Relaxed crystal structures

Zn(NO3)2 (Pa-3), relaxed in r2SCAN:
{"group": "Pa-3", "cell": {"a": 7.483}, "sites": [["Zn", "4a", 0, 0, 0], ["N", "8c", 0.3232, 0.3232, 0.3232], ["O", "24d", 0.0561, 0.7081, 0.3173]]}

KN3O4 (P21/c), relaxed in r2SCAN:
{"group": "P2_1/c", "cell": {"a": 6.629, "b": 9.067, "c": 9.146, "beta": 128.62}, "sites": [["K", "4e", 0.0239, 0.1544, 0.1664], ["N", "4e", 0.353, 0.1241, 0.5946], ["N", "4e", 0.3802, 0.0401, 0.7315], ["N", "4e", 0.4235, 0.6596, 0.8723], ["O", "4e", 0.1842, 0.0411, 0.7194], ["O", "4e", 0.2081, 0.6603, 0.7162], ["O", "4e", 0.4294, 0.036, 0.1559], ["O", "4e", 0.455, 0.7018, 0.0145]]}

Cs(NO3)2 (C2/c), relaxed in r2SCAN:
{"group": "C2/c", "cell": {"a": 13.287, "b": 9.554, "c": 6.201, "beta": 129.16}, "sites": [["Cs", "4e", 0, 0.2445, 0.25], ["N", "8f", 0.2772, 0.0935, 0.9343], ["O", "8f", 0.1731, 0.0284, 0.7936], ["O", "8f", 0.2098, 0.2993, 0.1592], ["O", "8f", 0.1306, 0.551, 0.3284]]}

HgNO3 (P21), relaxed in r2SCAN:
{"group": "P2_1", "cell": {"a": 6.286, "b": 8.359, "c": 11.783, "beta": 93.88}, "sites": [["Hg", "2a", 0.1512, 0, 0.4092], ["Hg", "2a", 0.2224, 0.4875, 0.6861], ["Hg", "2a", 0.3061, 0.0319, 0.8232], ["Hg", "2a", 0.3207, 0.6439, 0.1416], ["N", "2a", 0.0033, 0.3652, 0.9463], ["N", "2a", 0.0413, 0.3775, 0.3238], ["N", "2a", 0.4254, 0.116, 0.1723], ["N", "2a", 0.4952, 0.1405, 0.5607], ["O", "2a", 0.0047, 0.7658, 0.1396], ["O", "2a", 0.0231, 0.4614, 0.2307], ["O", "2a", 0.1219, 0.8513, 0.6256], ["O", "2a", 0.147, 0.8611, 0.9912], ["O", "2a", 0.1563, 0.4552, 0.9581], ["O", "2a", 0.2187, 0.327, 0.3551], ["O", "2a", 0.2495, 0.1429, 0.1271], ["O", "2a", 0.3271, 0.6848, 0.4021], ["O", "2a", 0.3265, 0.1872, 0.5986], ["O", "2a", 0.416, 0.702, 0.8349], ["O", "2a", 0.4503, 0.9842, 0.2343], ["O", "2a", 0.4835, 0.0369, 0.4785]]}

Cs2(NO2)(NO3) (Ima2), relaxed in r2SCAN:
{"group": "Ima2", "cell": {"a": 17.398, "b": 6.63, "c": 5.996}, "sites": [["Cs", "8c", 0.1149, 0.006, 0], ["N", "4a", 0, 0, 0.4942], ["N", "4b", 0.25, 0.024, 0.4532], ["O", "4b", 0.25, 0.1737, 0.324], ["O", "8c", -0.0011, 0.1593, 0.6081], ["O", "8c", 0.1874, 0.5505, 0.0157]]}

K2(NO2)(NO3) (Ima2), relaxed in r2SCAN:
{"group": "Ima2", "cell": {"a": 16.06, "b": 6.271, "c": 5.483}, "sites": [["K", "8c", 0.1078, -0.0055, 0], ["N", "4a", 0, 0, 0.4896], ["N", "4b", 0.25, -0.0163, 0.4444], ["O", "4b", 0.25, 0.1174, 0.2733], ["O", "8c", 1.0057, 0.1672, 0.615], ["O", "8c", 0.1823, 0.5827, 0.028]]}

CsN3O4 (Pca21), relaxed in r2SCAN:
{"group": "Pca2_1", "cell": {"a": 14.88, "b": 7.783, "c": 9.088}, "sites": [["Cs", "4a", 0.0396, 0.0737, 0], ["Cs", "4a", 0.1555, 0.4274, 0.4021], ["N", "4a", 0.0616, 0.6581, 0.9045], ["N", "4a", 0.089, 0.5894, 0.774], ["N", "4a", 0.1089, 0.604, 0.0256], ["N", "4a", 0.1993, 0.0715, 0.6844], ["N", "4a", 0.199, 0.9392, 0.3413], ["N", "4a", 0.2138, 0.9566, 0.7959], ["O", "4a", 0.0327, 0.609, 0.6741], ["O", "4a", 0.1022, 0.7022, 0.1317], ["O", "4a", 0.1184, 0.1093, 0.671], ["O", "4a", 0.1377, 0.0394, 0.309], ["O", "4a", 0.1475, 0.4643, 0.0322], ["O", "4a", 0.1631, 0.525, 0.7527], ["O", "4a", 0.1883, 0.8188, 0.4278], ["O", "4a", 0.2428, 0.1269, 0.1005]]}
